Relaxed structures from a DFT study of these cases:
- the reaction N-H* + MoO2Cl2 → N-MoO2Cl* + HCl at a full inhibitor layer of acetylacetone (enol) (bound by Hacac + NH2* → C5H7O2* + NH3; 3.4 per nm²), less one molecule per cell, on amorphous Si3N4 with 4.3 NH2 and 4.3 NH per nm²
- MoO2Cl2 adsorbed on a full inhibitor layer of acetylacetone (enol) (bound by Hacac + NH2* → C5H7O2* + NH3; 3.4 per nm²), less one molecule per cell, on amorphous Si3N4 with 4.3 NH2 and 4.3 NH per nm²
- the reaction [C5H7O2]* + MoO2Cl2 → Cl* + [C5H7O2]MoO2Cl at a full inhibitor layer of acetylacetone (enol) (bound by Hacac + NH2* → C5H7O2* + NH3; 3.4 per nm²), less one molecule per cell, on amorphous Si3N4 with 4.3 NH2 and 4.3 NH per nm²
- MoO2Cl2 adsorbed on a full inhibitor layer of acetylacetone (enol) (bound by Hacac + NH2* → C5H7O2* + NH3; 3.4 per nm²) on amorphous Si3N4 with 4.3 NH2 and 4.3 NH per nm²
- the reaction [C5H7O2]* + MoO2Cl2 → Cl* + [C5H7O2]MoO2Cl at a full inhibitor layer of acetylacetone (enol) (bound by Hacac + NH2* → C5H7O2* + NH3; 3.4 per nm²) on amorphous Si3N4 with 4.3 NH2 and 4.3 NH per nm²
- the reaction N-H* + MoO2Cl2 → N-MoO2Cl* + HCl at a full inhibitor layer of acetylacetone (enol) (bound by Hacac + NH2* → C5H7O2* + NH3; 3.4 per nm²) on amorphous Si3N4 with 4.3 NH2 and 4.3 NH per nm²

They can include metastable forms and reference structures, such as a clean host or a free molecule. Learned potentials proposed many of the starting structures, and made any amorphous part.

A slab (C15ClH42MoN43O8Si31), relaxed in r2SCAN+rVV10 with the first 39 atoms held:
141
Lattice="10.7284 0 0 0.5929 10.8538 0 0 0 27.5" pbc="T T F"
H 2.188 4.547 6
H 5.754 2.33 6.18
H 10.494 4.261 6.169
H 3.997 7.335 6.398
H 6.981 8.052 6.417
H 3.483 2.948 6.589
H 6.258 10.457 6.727
H 5.228 4.859 6.786
Si 1.007 4.577 6.898
H 1.956 8.568 7.009
H 10.335 1.802 7.178
N 3.734 6.919 7.282
Si 5.192 1.868 7.478
N 3.711 2.662 7.536
N 8.811 6.255 7.483
H 2.967 10.382 7.474
N 5.474 0.144 7.553
H 8.732 0.884 7.605
H 11.187 8.916 7.608
N 0.959 6.191 7.706
Si 7.428 7.49 7.714
N 8.138 0.096 7.828
Si 4.791 5.75 7.882
Si 2.231 7.385 7.867
N 10.335 8.554 8.019
N 1.193 3.546 8.275
Si 10.277 6.88 8.401
N 3.258 10.443 8.433
Si 10.619 2.415 8.501
N 6.178 6.616 8.522
Si 6.697 0.455 8.707
N 6.376 2.136 8.839
Si 2.889 3.427 8.774
Si 9.291 9.658 8.783
Si 8.696 4.95 8.914
N 7.897 8.588 8.904
N 9.094 3.269 8.985
N 3.942 4.813 9.137
N 2.371 7.853 9.543
Si 2.265 0.8 9.611
N 0.545 1.146 9.564
Si 3.483 9.263 9.632
Si 7.493 3.032 9.842
N 9.796 5.958 9.796
N 7.272 4.741 9.89
N 3.075 2.272 10.003
N 4.985 8.641 10.001
Si 6.641 8.923 10.035
Si 6.424 6.202 10.217
N 7.111 10.533 10.342
N 9.656 10.533 10.306
Si 3.928 5.093 10.823
N 3.429 10.569 10.795
Si 10.535 0.269 10.9
Si 1.964 7.07 11.104
N 7.036 7.595 11.093
N 5.007 6.293 11.233
N 2.301 5.333 11.3
N 7.78 2.481 11.478
Si 10.009 5.767 11.469
Si 8.439 10.336 11.499
Si 3.668 2.449 11.621
N 4.66 3.79 11.599
Si 4.709 7.958 11.615
N 0.978 9.693 11.625
N 11.107 7.058 11.741
N 10.482 4.128 11.883
N 3.04 7.995 12.127
N 4.752 1.263 12.214
Si 4.393 10.696 12.238
N 10.486 1.375 12.271
Si 9.403 2.762 12.296
N 8.977 8.869 12.344
Si 1.43 4.242 12.367
Si 10.656 8.575 12.427
H 5.128 4.051 12.459
N 8.69 6.048 12.526
Si 7.914 7.546 12.53
Si 6.467 1.746 12.574
N 2.222 2.706 12.59
N 5.287 9.279 12.593
N 7.424 0.378 12.893
Si 2.159 9.353 12.864
Si 1.285 1.369 13.208
N 2.96 10.834 13.292
H 8.633 5.5 13.377
H 3.647 6.212 13.579
H 5.234 9.039 13.596
H 7.869 10.654 13.71
O 1.291 4.904 13.889
O 7.011 7.679 13.926
N 0.881 8.784 13.874
N 6.2 2.695 13.976
N 8.986 2.97 14.027
H 3.945 4.529 14.064
H 5.25 2.543 14.307
H 9.164 2.058 14.45
C 3.569 5.5 14.4
H 9.679 3.584 14.488
H 0.993 8.115 14.625
O 0.768 1.575 14.771
C 2.155 5.344 14.811
H 9.374 8.606 14.964
H 10.09 10.762 14.968
H 3.434 1.767 15.109
O 7.688 5.196 15.11
H 9.273 6.849 15.121
O 4.439 8.412 15.061
H 4.185 5.843 15.222
C 7.403 7.868 15.196
Mo 7.218 3.606 15.442
C 8.859 7.793 15.476
C 1.525 1.196 15.846
O 10.267 4.764 15.945
C 2.806 1.928 15.992
C 9.408 0.011 16.054
H 2.611 3.002 16.063
C 1.734 5.622 16.07
C 5.072 8.279 16.113
C 6.509 8.128 16.192
H 9.315 1.067 16.298
H 9.117 10.335 16.405
H 9.074 7.889 16.537
O 8.233 2.858 16.572
C 0.405 5.353 16.587
C 1.137 0.233 16.701
Cl 5.337 3.853 16.75
H 2.47 6.033 16.748
C 11.229 10.298 16.708
H 3.355 1.607 16.874
H 6.937 8.178 17.185
H 3.27 8.424 17.27
O 11.199 9.228 17.309
C 4.335 8.264 17.428
H 2.435 10.819 17.478
H 4.501 7.308 17.934
C 10.863 5.827 17.99
H 10.998 6.912 18.043
H 4.732 9.036 18.093
H 9.853 5.553 18.286
H 0.855 5.383 18.682

A slab (C15Cl2H43MoN43O8Si31), relaxed in r2SCAN+rVV10 with the first 39 atoms held:
143
Lattice="10.7284 0 0 0.5929 10.8538 0 0 0 27.5" pbc="T T F"
H 2.188 4.547 6
H 5.754 2.33 6.18
H 10.494 4.261 6.169
H 3.997 7.335 6.398
H 6.981 8.052 6.417
H 3.483 2.948 6.589
H 6.258 10.457 6.727
H 5.228 4.859 6.786
Si 1.007 4.577 6.898
H 1.956 8.568 7.009
H 10.335 1.802 7.178
N 3.734 6.919 7.282
Si 5.192 1.868 7.478
N 3.711 2.662 7.536
N 8.811 6.255 7.483
H 2.967 10.382 7.474
N 5.474 0.144 7.553
H 8.732 0.884 7.605
H 11.187 8.916 7.608
N 0.959 6.191 7.706
Si 7.428 7.49 7.714
N 8.138 0.096 7.828
Si 4.791 5.75 7.882
Si 2.231 7.385 7.867
N 10.335 8.554 8.019
N 1.193 3.546 8.275
Si 10.277 6.88 8.401
N 3.258 10.443 8.433
Si 10.619 2.415 8.501
N 6.178 6.616 8.522
Si 6.697 0.455 8.707
N 6.376 2.136 8.839
Si 2.889 3.427 8.774
Si 9.291 9.658 8.783
Si 8.696 4.95 8.914
N 7.897 8.588 8.904
N 9.094 3.269 8.985
N 3.942 4.813 9.137
N 2.371 7.853 9.543
Si 2.25 0.794 9.615
N 0.528 1.129 9.564
Si 3.486 9.263 9.635
Si 7.5 3.024 9.84
N 9.807 5.96 9.78
N 7.274 4.737 9.891
N 3.061 2.264 10.003
N 4.981 8.643 10.026
Si 6.642 8.92 10.035
Si 6.421 6.195 10.206
N 7.104 10.53 10.346
N 9.644 10.496 10.334
Si 3.938 5.098 10.824
N 3.412 10.563 10.809
Si 10.525 0.251 10.912
Si 1.969 7.088 11.114
N 7.05 7.579 11.066
N 5.012 6.295 11.232
N 2.325 5.358 11.328
N 7.809 2.444 11.45
Si 10.054 5.748 11.436
Si 8.416 10.319 11.532
Si 3.68 2.449 11.612
N 4.662 3.786 11.569
Si 4.719 7.95 11.64
N 0.949 9.672 11.648
N 11.113 7.059 11.749
N 10.55 4.108 11.776
N 4.749 1.267 12.238
N 3.045 8.004 12.155
N 10.518 1.364 12.278
Si 9.451 2.771 12.267
Si 1.443 4.24 12.335
Si 4.382 10.709 12.25
H 5.19 3.973 12.419
N 8.93 8.825 12.4
N 8.755 5.998 12.504
Si 7.916 7.451 12.503
Si 10.623 8.557 12.467
Si 6.483 1.76 12.559
N 2.244 2.724 12.597
N 5.29 9.294 12.601
N 7.401 0.372 12.915
Si 2.131 9.359 12.871
Si 1.295 1.394 13.221
H 8.541 5.264 13.173
N 2.942 10.832 13.314
H 5.606 9.206 13.562
N 6.196 2.89 13.806
N 9.054 3.281 13.844
H 3.508 6.317 13.818
H 7.862 10.672 13.759
H 3.923 4.614 13.91
O 1.223 4.882 13.912
N 0.865 8.778 13.901
H 6.91 3.492 14.195
Cl 6.685 7.156 14.151
H 9.78 3.783 14.342
H 8.618 2.624 14.473
H 5.483 2.666 14.484
C 3.498 5.444 14.48
H 0.942 8.104 14.651
O 0.85 1.73 14.794
C 2.093 5.159 14.868
H 3.25 2.783 15.089
H 3.564 1.057 15.208
H 4.129 5.64 15.344
O 7.076 9.845 15.46
C 3.096 1.904 15.717
H 9.294 0.98 15.767
C 1.631 1.667 15.897
O 7.53 4.6 15.951
C 1.746 5.163 16.197
O 10.117 5.222 16.235
H 9.523 2.647 16.293
O 8.872 7.546 16.388
C 9.343 1.632 16.644
H 3.58 2.058 16.679
C 7.253 10.02 16.662
C 0.48 5.019 16.835
H 2.585 5.241 16.877
Mo 8.106 5.845 16.952
H 5.236 10.626 17.011
C 1.121 1.411 17.124
H 8.405 1.6 17.193
C 9.223 8.543 17.221
H 0.541 7.976 17.372
C 8.474 9.656 17.373
C 10.468 1.211 17.548
Cl 6.107 6.894 17.502
C 6.206 10.72 17.494
H 5.872 0.929 17.562
H 1.837 1.331 17.933
C 10.458 8.304 18.027
H 8.787 10.325 18.169
C 0.511 4.648 18.287
H 10.476 3.901 18.499
O 8.454 5.232 18.483
H 6.167 10.327 18.51
H 1.49 4.269 18.571
H 10.761 9.205 18.556
O 10.238 0.769 18.67
H 10.279 7.51 18.758
H 11.001 5.512 18.911

A slab (C10ClH36N43O4Si31), relaxed in r2SCAN+rVV10 with the first 39 atoms held:
125
Lattice="10.7284 0 0 0.5929 10.8538 0 0 0 27.5" pbc="T T F"
H 2.188 4.547 6
H 5.754 2.33 6.18
H 10.494 4.261 6.169
H 3.997 7.335 6.398
H 6.981 8.052 6.417
H 3.483 2.948 6.589
H 6.258 10.457 6.727
H 5.228 4.859 6.786
Si 1.007 4.577 6.898
H 1.956 8.568 7.009
H 10.335 1.802 7.178
N 3.734 6.919 7.282
Si 5.192 1.868 7.478
N 3.711 2.662 7.536
N 8.811 6.255 7.483
H 2.967 10.382 7.474
N 5.474 0.144 7.553
H 8.732 0.884 7.605
H 11.187 8.916 7.608
N 0.959 6.191 7.706
Si 7.428 7.49 7.714
N 8.138 0.096 7.828
Si 4.791 5.75 7.882
Si 2.231 7.385 7.867
N 10.335 8.554 8.019
N 1.193 3.546 8.275
Si 10.277 6.88 8.401
N 3.258 10.443 8.433
Si 10.619 2.415 8.501
N 6.178 6.616 8.522
Si 6.697 0.455 8.707
N 6.376 2.136 8.839
Si 2.889 3.427 8.774
Si 9.291 9.658 8.783
Si 8.696 4.95 8.914
N 7.897 8.588 8.904
N 9.094 3.269 8.985
N 3.942 4.813 9.137
N 2.371 7.853 9.543
Si 2.261 0.799 9.612
N 0.54 1.132 9.551
Si 3.487 9.262 9.631
Si 7.501 3.025 9.841
N 9.789 5.97 9.787
N 7.272 4.736 9.888
N 3.068 2.269 10.008
N 4.986 8.64 10.023
Si 6.647 8.917 10.041
Si 6.425 6.192 10.214
N 7.103 10.531 10.345
N 9.647 10.518 10.314
Si 3.93 5.095 10.827
N 3.426 10.565 10.802
Si 10.531 0.259 10.889
Si 1.961 7.075 11.108
N 7.057 7.578 11.087
N 5.011 6.293 11.238
N 2.311 5.348 11.31
Si 10.028 5.752 11.445
N 7.799 2.449 11.452
Si 8.425 10.348 11.513
Si 3.663 2.455 11.629
N 4.642 3.795 11.603
Si 4.7 7.945 11.626
N 0.968 9.677 11.612
N 11.104 7.06 11.739
N 10.516 4.113 11.789
N 3.037 7.994 12.148
N 4.744 1.273 12.247
Si 4.382 10.712 12.247
N 10.502 1.355 12.252
Si 9.44 2.767 12.295
Si 1.425 4.24 12.341
Si 10.638 8.571 12.432
N 8.956 8.87 12.369
H 5.144 4.002 12.466
N 8.712 6.006 12.517
Si 7.942 7.502 12.515
Si 6.47 1.783 12.558
N 2.22 2.714 12.6
N 5.279 9.282 12.596
N 7.394 0.39 12.903
Si 2.137 9.361 12.85
Si 1.274 1.379 13.205
N 2.948 10.831 13.305
H 8.857 5.585 13.432
H 5.5 9.136 13.574
H 7.893 10.682 13.738
N 6.225 2.916 13.813
H 3.634 6.164 13.84
N 9.077 3.097 13.933
O 1.204 4.916 13.851
N 0.866 8.792 13.874
H 7.075 3.339 14.181
H 9.601 3.84 14.389
H 3.78 4.492 14.37
Cl 6.954 7.468 14.357
H 9.049 2.288 14.538
H 5.546 2.699 14.527
H 0.958 8.112 14.618
C 3.399 5.476 14.658
O 0.768 1.621 14.765
C 1.922 5.425 14.845
H 9.615 0.055 14.889
H 3.414 1.796 15.147
O 9.751 5.537 15.378
H 3.908 5.813 15.559
C 9.344 0 15.942
C 1.479 1.3 15.875
C 2.782 2.01 16.015
H 2.606 3.089 16.037
C 1.301 5.877 15.968
H 9.153 10.112 16.09
C 10.592 5.877 16.212
H 8.979 0.985 16.254
C 1.025 0.421 16.79
H 1.934 6.265 16.756
C 11.122 10.474 16.793
H 3.302 1.712 16.923
H 1.678 0.21 17.627
C 10.163 6.35 17.572
O 11.053 9.513 17.55
H 9.092 6.205 17.692
H 10.405 7.412 17.68
H 10.707 5.818 18.357
